Relaxed structures: Sr5BiAs2

In Sr5BiAs2, one As atom in 8 was replaced by Zn, Ge or Sb. All runs used one cell of 32 atoms, in which the atoms and the lattice relaxed.

Sr5BiAs2 (Fmmm), relaxed in r2SCAN:
{"group": "Fmmm", "cell": {"a": 12.163, "b": 12.166, "c": 14.892}, "sites": [["As", "8g", 0.1565, 0, 0], ["As", "8h", 0, 0.1566, 0.5], ["Bi", "8f", 0.25, 0.25, 0.25], ["Sr", "8e", 0.25, 0.25, 0], ["Sr", "16m", 0, 0.1528, 0.1324], ["Sr", "16n", 0.1528, 0, 0.3676]]}

Sr5BiAs2 (Fmmm), relaxed in PBEsol:
{"group": "Fmmm", "cell": {"a": 12.009, "b": 12.012, "c": 14.662}, "sites": [["As", "8g", 0.1549, 0, 0], ["As", "8h", 0, 0.155, 0.5], ["Bi", "8f", 0.25, 0.25, 0.25], ["Sr", "8e", 0.25, 0.25, 0], ["Sr", "16m", 0, 0.1535, 0.1334], ["Sr", "16n", 0.1535, 0, 0.3666]]}

Sr5BiAs2 (Fmmm), relaxed in HSE06:
{"group": "Fmmm", "cell": {"a": 12.165, "b": 12.168, "c": 14.915}, "sites": [["As", "8g", 0.1561, 0, 0], ["As", "8h", 0, 0.1562, 0.5], ["Bi", "8f", 0.25, 0.25, 0.25], ["Sr", "8e", 0.25, 0.25, 0], ["Sr", "16m", 0, 0.1533, 0.1322], ["Sr", "16n", 0.1534, 0, 0.3678]]}

Zn substituting for As in Sr5BiAs2 (Fmmm), 1 in 8, relaxed in r2SCAN (doubtful: the result may have an error that comes from the set-up or the analysis):
{"group": "Cmm2", "cell": {"a": 12.382, "b": 14.871, "c": 11.988}, "sites": [["As", "2a", 0, 0, 0.5944], ["As", "2a", 0, 0, 0.9051], ["As", "2b", 0, 0.5, 0.3864], ["As", "4d", 0.153, 0, 0.2509], ["As", "4d", 0.1563, 0.5, 0.749], ["Bi", "4c", 0.25, 0.25, 0.4992], ["Bi", "4c", 0.25, 0.25, 0.9982], ["Sr", "4d", 0.2423, 0, 0.9997], ["Sr", "4d", 0.2476, 0, 0.499], ["Sr", "4e", 0, 0.1321, 0.4036], ["Sr", "4e", 0, 0.135, 0.0958], ["Sr", "4e", 0, 0.3683, 0.9078], ["Sr", "4e", 0, 0.3702, 0.5966], ["Sr", "8f", 0.1525, 0.1346, 0.7501], ["Sr", "8f", 0.1606, 0.3628, 0.2498], ["Zn", "2b", 0, 0.5, 0.1144]]}

Zn substituting for As in Sr5BiAs2 (Fmmm), 1 in 8, relaxed in PBEsol (doubtful: the result may have an error that comes from the set-up or the analysis):
{"group": "Cmm2", "cell": {"a": 12.193, "b": 14.653, "c": 11.849}, "sites": [["As", "2a", 0, 0, 0.5961], ["As", "2a", 0, 0, 0.9035], ["As", "2b", 0, 0.5, 0.3844], ["As", "4d", 0.1518, 0, 0.2503], ["As", "4d", 0.1548, 0.5, 0.749], ["Bi", "4c", 0.25, 0.25, 0.5], ["Bi", "4c", 0.25, 0.25, 0.9982], ["Sr", "4d", 0.243, 0, 0.9996], ["Sr", "4d", 0.2478, 0, 0.4989], ["Sr", "4e", 0, 0.1334, 0.4047], ["Sr", "4e", 0, 0.1358, 0.0953], ["Sr", "4e", 0, 0.3675, 0.9072], ["Sr", "4e", 0, 0.3695, 0.5956], ["Sr", "8f", 0.1531, 0.1354, 0.75], ["Sr", "8f", 0.1607, 0.3614, 0.2502], ["Zn", "2b", 0, 0.5, 0.117]]}

Zn substituting for As in Sr5BiAs2 (Fmmm), 1 in 8, relaxed in HSE06 (doubtful: the result may have an error that comes from the set-up or the analysis):
{"group": "Cmm2", "cell": {"a": 12.412, "b": 14.884, "c": 11.993}, "sites": [["As", "2a", 0, 0, 0.5952], ["As", "2a", 0, 0, 0.9046], ["As", "2b", 0, 0.5, 0.3852], ["As", "4d", 0.1522, 0, 0.2516], ["As", "4d", 0.1558, 0.5, 0.7484], ["Bi", "4c", 0.25, 0.25, 0.4994], ["Bi", "4c", 0.25, 0.25, 0.9981], ["Sr", "4d", 0.2414, 0, 0], ["Sr", "4d", 0.2473, 0, 0.499], ["Sr", "4e", 0, 0.1317, 0.4041], ["Sr", "4e", 0, 0.135, 0.0954], ["Sr", "4e", 0, 0.369, 0.908], ["Sr", "4e", 0, 0.3703, 0.5954], ["Sr", "8f", 0.153, 0.1344, 0.7501], ["Sr", "8f", 0.1618, 0.3628, 0.2498], ["Zn", "2b", 0, 0.5, 0.1163]]}

Ge substituting for As in Sr5BiAs2 (Fmmm), 1 in 8, relaxed in r2SCAN:
{"group": "Cmm2", "cell": {"a": 12.216, "b": 14.878, "c": 12.156}, "sites": [["As", "2a", 0, 0, 0.5943], ["As", "2a", 0, 0, 0.9058], ["As", "2b", 0, 0.5, 0.4061], ["As", "4d", 0.1545, 0, 0.251], ["As", "4d", 0.1573, 0.5, 0.748], ["Bi", "4c", 0.25, 0.25, 0.5009], ["Bi", "4c", 0.25, 0.25, 0.9979], ["Ge", "2b", 0, 0.5, 0.0964], ["Sr", "4d", 0.2485, 0.5, 0.0006], ["Sr", "4d", 0.2497, 0.5, 0.4995], ["Sr", "4e", 0, 0.1317, 0.404], ["Sr", "4e", 0, 0.1325, 0.0957], ["Sr", "4e", 0, 0.3692, 0.9043], ["Sr", "4e", 0, 0.3693, 0.5983], ["Sr", "8f", 0.1533, 0.132, 0.7506], ["Sr", "8f", 0.1539, 0.3684, 0.2486]]}

Ge substituting for As in Sr5BiAs2 (Fmmm), 1 in 8, relaxed in PBEsol:
{"group": "Cmm2", "cell": {"a": 12.067, "b": 14.64, "c": 11.998}, "sites": [["As", "2a", 0, 0, 0.5958], ["As", "2a", 0, 0, 0.9043], ["As", "2b", 0, 0.5, 0.4033], ["As", "4d", 0.1529, 0, 0.2509], ["As", "4d", 0.1559, 0.5, 0.7482], ["Bi", "4c", 0.25, 0.25, 0.5007], ["Bi", "4c", 0.25, 0.25, 0.9983], ["Ge", "2b", 0, 0.5, 0.0987], ["Sr", "4d", 0.2489, 0.5, 0.0007], ["Sr", "4d", 0.2499, 0.5, 0.4995], ["Sr", "4e", 0, 0.1329, 0.4047], ["Sr", "4e", 0, 0.1338, 0.0951], ["Sr", "4e", 0, 0.3683, 0.9045], ["Sr", "4e", 0, 0.3684, 0.5974], ["Sr", "8f", 0.1537, 0.1332, 0.7506], ["Sr", "8f", 0.155, 0.3669, 0.2489]]}

Ge substituting for As in Sr5BiAs2 (Fmmm), 1 in 8, relaxed in HSE06:
{"group": "Cmm2", "cell": {"a": 12.217, "b": 14.903, "c": 12.17}, "sites": [["As", "2a", 0, 0, 0.5947], ["As", "2a", 0, 0, 0.9054], ["As", "2b", 0, 0.5, 0.4062], ["As", "4d", 0.154, 0, 0.2511], ["As", "4d", 0.1569, 0.5, 0.7478], ["Bi", "4c", 0.25, 0.25, 0.5008], ["Bi", "4c", 0.25, 0.25, 0.9978], ["Ge", "2b", 0, 0.5, 0.0969], ["Sr", "4d", 0.2483, 0.5, 0.0006], ["Sr", "4d", 0.2496, 0.5, 0.4995], ["Sr", "4e", 0, 0.1314, 0.4045], ["Sr", "4e", 0, 0.1323, 0.0951], ["Sr", "4e", 0, 0.3693, 0.9049], ["Sr", "4e", 0, 0.3695, 0.5977], ["Sr", "8f", 0.1539, 0.1317, 0.7506], ["Sr", "8f", 0.1544, 0.3688, 0.2487]]}

Sb substituting for As in Sr5BiAs2 (Fmmm), 1 in 8, relaxed in r2SCAN:
{"group": "Cmm2", "cell": {"a": 12.228, "b": 14.923, "c": 12.247}, "sites": [["As", "2a", 0, 0, 0.5939], ["As", "2a", 0, 0, 0.9071], ["As", "2b", 0, 0.5, 0.4073], ["As", "4d", 0.1557, 0, 0.2511], ["As", "4d", 0.1572, 0.5, 0.7482], ["Bi", "4c", 0.25, 0.25, 0.5012], ["Bi", "4c", 0.25, 0.25, 0.9992], ["Sb", "2b", 0, 0.5, 0.097], ["Sr", "4d", 0.2462, 0, 0.9989], ["Sr", "4d", 0.25, 0.5, 0.5007], ["Sr", "4e", 0, 0.1314, 0.4035], ["Sr", "4e", 0, 0.1333, 0.0975], ["Sr", "4e", 0, 0.3656, 0.8949], ["Sr", "4e", 0, 0.3677, 0.5952], ["Sr", "8f", 0.1527, 0.1321, 0.7495], ["Sr", "8f", 0.157, 0.3653, 0.2541]]}

Sb substituting for As in Sr5BiAs2 (Fmmm), 1 in 8, relaxed in PBEsol:
{"group": "Cmm2", "cell": {"a": 12.07, "b": 14.688, "c": 12.084}, "sites": [["As", "2a", 0, 0, 0.5954], ["As", "2a", 0, 0, 0.9054], ["As", "2b", 0, 0.5, 0.4051], ["As", "4d", 0.1542, 0, 0.2509], ["As", "4d", 0.1556, 0.5, 0.7483], ["Bi", "4c", 0.25, 0.25, 0.5016], ["Bi", "4c", 0.25, 0.25, 0.9992], ["Sb", "2b", 0, 0.5, 0.0988], ["Sr", "4d", 0.2463, 0, 0.9989], ["Sr", "4d", 0.2499, 0, 0.5005], ["Sr", "4e", 0, 0.1326, 0.4042], ["Sr", "4e", 0, 0.1343, 0.0968], ["Sr", "4e", 0, 0.3646, 0.8958], ["Sr", "4e", 0, 0.3669, 0.5945], ["Sr", "8f", 0.1534, 0.133, 0.7495], ["Sr", "8f", 0.1577, 0.3641, 0.254]]}

Sb substituting for As in Sr5BiAs2 (Fmmm), 1 in 8, relaxed in HSE06:
{"group": "Cmm2", "cell": {"a": 12.227, "b": 14.942, "c": 12.247}, "sites": [["As", "2a", 0, 0, 0.5944], ["As", "2a", 0, 0, 0.9066], ["As", "2b", 0, 0.5, 0.4068], ["As", "4d", 0.1552, 0, 0.2511], ["As", "4d", 0.1568, 0.5, 0.7483], ["Bi", "4c", 0.25, 0.25, 0.5009], ["Bi", "4c", 0.25, 0.25, 0.9994], ["Sb", "2b", 0, 0.5, 0.0975], ["Sr", "4d", 0.2464, 0, 0.9989], ["Sr", "4d", 0.25, 0.5, 0.5007], ["Sr", "4e", 0, 0.1313, 0.404], ["Sr", "4e", 0, 0.1331, 0.0969], ["Sr", "4e", 0, 0.3657, 0.8956], ["Sr", "4e", 0, 0.3679, 0.5946], ["Sr", "8f", 0.1532, 0.132, 0.7495], ["Sr", "8f", 0.1574, 0.3655, 0.254]]}
